Relaxed structures: P21/c SrNb2O6(010) on F-43m GaAs(110)

1 cell of SrNb2O6(010) on 4 of GaAs(110), with [100] along [1-10]; the film is strained by +4.0% and +2.6% in the plane and −3.0% along its normal. The learned potential PET-MAD placed the film on the substrate, for up to three pairs of terminations. DFT then relaxed up to 6 Å on each side of the interface, with the rest of the substrate held and the rest of the film rigid, and the same atoms of each slab alone.

The interface (48 As, 48 Ga, 28 Nb, 84 O and 14 Sr atoms), relaxed in r2SCAN+rVV10:
222
Lattice="7.9899 0 0 0 11.2994 0 0 0 56" pbc="T T F"
As 3.987 1.229 6.661
As 7.982 1.229 6.661
As 3.987 6.878 6.661
As 7.982 6.878 6.661
Ga 1.99 2.421 7.33
Ga 5.985 2.421 7.33
Ga 1.99 8.071 7.33
Ga 5.985 8.071 7.33
Ga 3.994 0.015 8.814
Ga 7.989 0.015 8.814
Ga 3.994 5.665 8.814
Ga 7.989 5.665 8.814
As 1.995 4.246 8.914
As 5.99 4.246 8.914
As 1.995 9.896 8.914
As 5.99 9.896 8.914
As 3.994 1.387 10.88
As 7.989 1.387 10.88
Ga 1.997 2.811 10.912
Ga 5.992 2.811 10.912
As 3.994 7.037 10.88
As 7.989 7.037 10.88
Ga 1.997 8.46 10.912
Ga 5.992 8.46 10.912
Ga 0 0 12.894
Ga 3.995 0 12.894
As 1.998 4.237 12.894
As 5.992 4.237 12.894
Ga 0 5.65 12.894
Ga 3.995 5.65 12.894
As 1.998 9.887 12.894
As 5.992 9.887 12.894
As 0 1.412 14.891
As 3.995 1.412 14.891
Ga 1.998 2.825 14.891
Ga 5.992 2.825 14.891
As 0 7.062 14.891
As 3.995 7.062 14.891
Ga 1.998 8.475 14.891
Ga 5.992 8.475 14.891
Ga 0 0 16.889
Ga 3.995 0 16.889
As 1.998 4.237 16.889
As 5.992 4.237 16.889
Ga 0 5.65 16.889
Ga 3.995 5.65 16.889
As 1.998 9.887 16.889
As 5.992 9.887 16.889
As 0 1.412 18.886
As 3.995 1.412 18.886
Ga 1.998 2.825 18.886
Ga 5.992 2.825 18.886
As 0 7.062 18.886
As 3.995 7.062 18.886
Ga 1.998 8.475 18.886
Ga 5.992 8.475 18.886
Ga 0 0 20.883
Ga 3.995 0 20.883
As 1.998 4.237 20.883
As 5.992 4.237 20.883
Ga 0 5.65 20.883
Ga 3.995 5.65 20.883
As 1.998 9.887 20.883
As 5.992 9.887 20.883
As 0 1.412 22.881
As 3.995 1.412 22.881
Ga 1.998 2.825 22.881
Ga 5.992 2.825 22.881
As 0 7.062 22.881
As 3.995 7.062 22.881
Ga 1.998 8.475 22.881
Ga 5.992 8.475 22.881
Ga 0.001 5.574 24.813
Ga 3.999 5.573 24.812
As 2.003 9.941 24.838
Ga 0.006 0.056 24.935
Ga 3.999 0.056 24.934
As 1.999 4.165 24.932
As 5.995 4.163 24.916
As 5.998 9.933 24.859
As 0.011 7.116 26.687
As 4 7.113 26.689
Ga 2.005 8.514 26.796
Ga 5.997 8.519 26.844
Ga 2.004 2.804 27.025
Ga 6.001 2.77 26.972
As 0.013 1.363 27.077
As 3.995 1.367 27.072
Ga 0.051 5.431 28.345
Ga 3.995 5.428 28.348
Ga 0.007 10.849 28.824
Ga 3.984 10.861 28.821
As 2 9.497 28.941
As 6.023 4.257 29.009
As 5.987 9.509 29
As 2.023 4.255 29.169
O 0.079 0.116 30.75
O 3.855 0.129 30.738
O 5.917 1.873 31.399
O 0.247 8.201 31.377
O 3.787 8.217 31.405
Nb 3.809 1.738 31.907
Nb 7.679 1.721 31.862
O 1.953 1.877 32.039
Sr 5.972 5.262 31.989
Sr 1.984 6.528 32.084
Nb 0.126 9.796 32.109
Nb 4.098 9.814 32.091
O 5.952 10.018 32.161
O 4.196 3.551 32.609
O 7.711 3.555 32.636
O 1.925 10.135 32.578
O 4.111 0.641 33.309
O 7.664 0.666 33.322
O 4.165 6.176 33.402
O 7.766 6.171 33.398
O 1.986 4.496 33.966
O 7.676 9.119 33.959
O 4.194 9.16 34.001
Nb 0.23 4.286 34.423
Sr 1.914 0.642 34.51
Nb 4.061 4.258 34.491
O 1.975 7.455 34.503
O 5.917 4.288 34.701
Nb 3.799 7.472 34.802
Sr 5.931 10.954 34.814
Nb 7.717 7.447 34.867
O 5.944 7.33 35.333
O 0.339 2.683 35.438
O 3.595 2.65 35.389
O 0.158 5.616 35.861
O 3.739 5.608 35.862
O 0.174 11.242 36.151
O 3.699 11.237 36.157
O 5.937 1.64 36.644
O 0.332 8.302 36.606
O 3.596 8.281 36.655
Nb 3.796 1.818 37.234
Nb 7.686 1.802 37.168
Sr 5.943 5.357 37.209
O 5.912 9.929 37.214
O 1.972 1.808 37.534
Sr 1.942 6.381 37.537
Nb 4.088 9.916 37.514
Nb 0.198 9.939 37.577
O 7.554 3.439 38.137
O 4.288 3.459 38.088
O 1.946 10.1 38.107
O 4.186 0.502 38.592
O 7.71 0.496 38.594
O 7.712 6.144 38.864
O 4.185 6.151 38.865
O 1.947 4.447 39.348
O 7.549 9.085 39.315
O 4.292 9.108 39.366
Sr 1.942 0.729 39.92
Nb 0.199 4.29 39.879
Nb 4.087 4.267 39.942
O 1.973 7.462 39.923
O 5.911 4.281 40.242
Nb 3.797 7.469 40.222
Sr 5.943 11.007 40.246
Nb 7.686 7.452 40.288
O 3.593 2.63 40.802
O 5.938 7.283 40.815
O 0.333 2.654 40.852
O 0.177 5.593 41.304
O 3.695 5.586 41.299
O 0.174 11.242 41.572
O 3.699 11.237 41.577
O 0.332 8.302 42.027
O 5.937 1.64 42.065
O 3.596 8.281 42.076
Nb 7.686 1.802 42.589
Sr 5.943 5.357 42.63
O 5.912 9.929 42.635
Nb 3.796 1.818 42.655
Nb 4.088 9.916 42.935
O 1.972 1.808 42.955
Sr 1.942 6.381 42.958
Nb 0.198 9.939 42.998
O 4.288 3.459 43.509
O 1.946 10.1 43.528
O 7.554 3.439 43.558
O 4.186 0.502 44.013
O 7.71 0.496 44.015
O 7.745 6.136 44.306
O 4.131 6.152 44.305
O 7.543 9.045 44.732
O 1.944 4.412 44.804
O 4.291 9.081 44.776
Nb 0.169 4.283 45.307
Sr 1.959 0.856 45.35
Nb 4.055 4.258 45.357
O 5.903 4.296 45.611
O 1.974 7.434 45.57
Nb 7.65 7.448 45.744
Nb 3.859 7.481 45.689
Sr 5.979 11.095 45.657
O 3.695 2.626 46.237
O 5.892 7.203 46.167
O 0.224 2.672 46.275
O 0.124 5.541 46.787
O 3.708 5.514 46.789
O 0.296 11.028 46.763
O 3.728 11.082 46.785
O 5.977 1.63 47.572
O 0.075 8.143 47.586
O 3.766 8.141 47.594
Sr 5.915 4.958 47.991
O 1.934 1.776 48.104
Nb 7.775 1.898 48.148
Sr 1.914 6.632 48.071
O 5.928 9.874 48.102
Nb 3.808 1.89 48.164
Nb 4.061 10.051 48.228
Nb 0.206 10.045 48.265
O 1.964 9.705 48.816
O 4.191 3.419 48.987
O 7.576 3.424 49.027
O 4.055 0.32 49.338
O 7.815 0.306 49.316

The strained slab of P21/c SrNb2O6(010) alone (28 Nb, 84 O and 14 Sr atoms), relaxed in r2SCAN+rVV10:
126
Lattice="7.9899 0 0 0 11.2994 0 0 0 32" pbc="T T F"
O 3.865 0.055 6.737
O 0.103 0.066 6.758
O 0.332 8.253 7.069
O 3.716 8.257 7.117
O 5.944 1.966 7.26
Nb 3.846 1.621 7.836
Nb 7.703 1.623 7.796
O 1.976 1.817 7.94
Nb 0.136 9.781 7.944
Nb 4.102 9.791 7.928
Sr 5.991 5.076 7.997
O 5.975 9.907 7.981
Sr 1.988 6.689 8.097
O 4.156 3.523 8.506
O 7.813 3.522 8.516
O 1.932 10.056 8.516
O 4.156 0.584 9.278
O 7.617 0.641 9.296
O 7.781 6.135 9.294
O 4.19 6.152 9.294
O 7.686 9.015 9.815
O 2.015 4.479 9.904
O 4.222 9.058 9.854
Nb 0.258 4.231 10.334
Sr 1.925 0.556 10.427
Nb 4.051 4.195 10.393
O 5.935 4.241 10.529
O 2.002 7.403 10.461
Nb 3.85 7.423 10.726
Sr 5.944 10.838 10.733
Nb 7.735 7.402 10.782
O 3.614 2.597 11.306
O 5.96 7.284 11.276
O 0.362 2.635 11.354
O 3.779 5.543 11.772
O 0.162 5.555 11.769
O 0.194 11.185 12.069
O 3.718 11.181 12.074
O 0.352 8.246 12.524
O 5.957 1.584 12.562
O 3.615 8.224 12.572
Nb 7.706 1.746 13.086
Sr 5.963 5.301 13.127
O 5.931 9.873 13.132
Nb 3.816 1.762 13.152
Nb 4.108 9.86 13.431
O 1.992 1.752 13.452
Sr 1.962 6.325 13.454
Nb 0.218 9.883 13.495
O 4.308 3.403 14.006
O 1.966 10.043 14.024
O 7.574 3.383 14.055
O 4.206 0.446 14.51
O 7.73 0.44 14.511
O 4.205 6.095 14.782
O 7.731 6.088 14.781
O 7.568 9.028 15.233
O 1.966 4.391 15.266
O 4.312 9.052 15.283
Sr 1.962 0.672 15.838
Nb 0.219 4.234 15.796
O 1.993 7.406 15.841
Nb 4.106 4.211 15.86
Nb 3.817 7.413 16.14
O 5.931 4.225 16.16
Nb 7.705 7.396 16.206
Sr 5.962 10.951 16.163
O 3.612 2.574 16.72
O 5.958 7.227 16.732
O 0.352 2.598 16.769
O 0.196 5.537 17.221
O 3.715 5.53 17.217
O 0.194 11.185 17.49
O 3.718 11.181 17.495
O 0.352 8.246 17.944
O 5.957 1.584 17.983
O 3.615 8.224 17.993
Nb 7.706 1.746 18.507
Sr 5.963 5.301 18.548
Nb 3.816 1.762 18.573
O 5.931 9.873 18.552
O 1.992 1.752 18.873
Sr 1.962 6.325 18.875
Nb 0.218 9.883 18.916
Nb 4.108 9.86 18.852
O 4.308 3.403 19.427
O 1.966 10.043 19.445
O 7.574 3.383 19.476
O 4.206 0.446 19.931
O 7.73 0.44 19.932
O 4.151 6.096 20.222
O 7.764 6.08 20.224
O 7.563 8.989 20.65
O 1.964 4.356 20.721
O 4.31 9.025 20.694
Nb 0.189 4.226 21.224
Sr 1.979 0.799 21.267
Nb 4.074 4.202 21.275
O 5.923 4.24 21.528
O 1.994 7.378 21.487
Nb 3.878 7.425 21.607
Sr 5.998 11.038 21.574
Nb 7.67 7.391 21.662
O 5.912 7.146 22.084
O 0.244 2.616 22.192
O 3.715 2.57 22.154
O 0.144 5.485 22.705
O 3.727 5.458 22.707
O 0.316 10.971 22.681
O 3.748 11.026 22.702
O 5.996 1.573 23.489
O 0.095 8.087 23.503
O 3.785 8.085 23.511
Sr 5.935 4.902 23.908
O 1.954 1.72 24.021
Sr 1.933 6.575 23.989
O 5.948 9.818 24.019
Nb 3.828 1.834 24.081
Nb 7.795 1.842 24.065
Nb 4.08 9.995 24.145
Nb 0.226 9.989 24.182
O 1.984 9.649 24.733
O 4.211 3.362 24.904
O 7.595 3.367 24.944
O 7.834 0.25 25.233
O 4.075 0.263 25.255
